Relaxed surfaces of SrZrN2 (P4/nmm)

Miller indices refer to the conventional cell with roughly a = 4.1 Å, c = 8.2 Å. A slab's termination, or an adsorbate's site, needn't be the most stable one. Unless it was free, the lattice is the bulk crystal's, which may come from another functional.

A (001) slab (8 N, 4 Sr and 4 Zr atoms), relaxed in r2SCAN:
16
Lattice="4.0564 0 0 0 4.0564 0 0 0 29.5986" pbc="T T F"
Sr 1.014 1.014 7.673
N 3.042 3.042 7.877
Zr 3.042 3.042 9.874
N 3.042 1.014 10.661
N 1.014 3.042 10.661
Zr 1.014 1.014 11.448
N 1.014 1.014 13.455
Sr 3.042 3.042 13.623
Sr 1.014 1.014 15.976
N 3.042 3.042 16.144
Zr 3.042 3.042 18.151
N 3.042 1.014 18.937
N 1.014 3.042 18.937
Zr 1.014 1.014 19.725
N 1.014 1.014 21.722
Sr 3.042 3.042 21.925

A (100) slab (12 N, 6 Sr and 6 Zr atoms), relaxed in r2SCAN:
24
Lattice="4.0564 0 0 0 8.2748 0 0 0 25.5409" pbc="T T F"
N 3.042 4.308 7.643
Zr 1.014 5.114 7.751
Sr 1.014 1.136 7.978
N 1.014 7.015 8.215
N 3.042 1.428 9.571
Zr 3.042 3.462 9.628
N 1.014 4.249 9.684
Sr 3.042 7.097 9.795
N 3.042 4.161 11.736
Sr 1.014 1.196 11.798
Zr 1.014 4.934 11.781
N 1.014 6.93 11.937
N 3.042 1.344 13.604
Sr 3.042 7.079 13.743
Zr 3.042 3.341 13.76
N 1.014 4.114 13.805
Sr 1.014 1.177 15.746
N 3.042 4.026 15.857
Zr 1.014 4.813 15.913
N 1.014 6.846 15.97
N 3.042 1.26 17.326
Sr 3.042 7.139 17.563
Zr 3.042 3.161 17.79
N 1.014 3.966 17.898

A (101) slab (12 N, 6 Sr and 6 Zr atoms), relaxed in r2SCAN:
24
Lattice="4.0564 0 0 0 9.2155 0 0 0 25.5405" pbc="T T F"
N 1.014 2.412 8.113
Sr 1.014 5.82 8.096
Zr 3.042 2.913 8.537
N 3.042 4.831 9.289
N 1.014 7.932 9.259
Zr 1.014 0.66 9.617
N 3.042 1.454 9.997
Sr 3.042 7.141 10.657
Sr 1.014 4.07 11.378
N 1.014 0.595 11.832
Zr 3.042 1.286 12.169
N 1.014 6.356 12.609
N 3.042 3.147 12.932
Zr 1.014 8.218 13.371
N 3.042 8.909 13.708
Sr 3.042 5.434 14.162
Sr 1.014 2.362 14.884
N 1.014 8.05 15.544
Zr 3.042 8.844 15.924
N 3.042 1.572 16.282
N 1.014 4.673 16.251
Zr 1.014 6.591 17.004
Sr 3.042 3.684 17.444
N 3.042 7.091 17.428

A (201) slab (24 N, 12 Sr and 12 Zr atoms), relaxed in r2SCAN:
48
Lattice="4.0564 0 0 0 17.0394 0 0 0 27.7789" pbc="T T F"
Sr 1.014 6.567 8.143
N 1.014 3.299 8.842
Zr 1.014 10.815 8.815
N 1.014 8.857 8.853
N 3.042 11.619 8.885
Zr 3.042 3.863 9.158
N 3.042 5.887 9.507
Sr 1.014 14.702 9.925
Sr 3.042 8.417 10.369
Zr 1.014 1.91 10.686
N 1.014 16.978 10.715
N 3.042 2.757 10.895
N 1.014 11.24 10.885
Zr 3.042 12.018 11.002
N 3.042 14.016 11.413
Sr 1.014 5.59 11.71
Sr 3.042 16.508 12.241
N 1.014 8.075 12.435
Zr 1.014 10.06 12.75
N 1.014 2.31 12.867
N 3.042 10.82 12.878
Zr 3.042 3.061 13.06
N 3.042 5.037 13.411
Sr 1.014 13.727 13.626
Sr 3.042 7.486 14.153
N 1.014 16.177 14.368
Zr 1.014 1.114 14.719
N 3.042 1.864 14.912
N 1.014 10.394 14.901
Zr 3.042 11.154 15.029
N 3.042 13.138 15.343
Sr 1.014 4.706 15.538
Sr 3.042 15.623 16.069
N 1.014 7.197 16.366
Zr 1.014 9.196 16.777
N 1.014 1.417 16.884
N 3.042 9.974 16.894
Zr 3.042 2.265 17.093
N 3.042 4.236 17.064
Sr 1.014 12.797 17.41
Sr 3.042 6.511 17.854
N 1.014 15.327 18.272
Zr 1.014 0.311 18.621
N 3.042 0.876 18.937
N 1.014 9.595 18.894
N 3.042 12.356 18.926
Zr 3.042 10.398 18.964
Sr 3.042 14.647 19.636
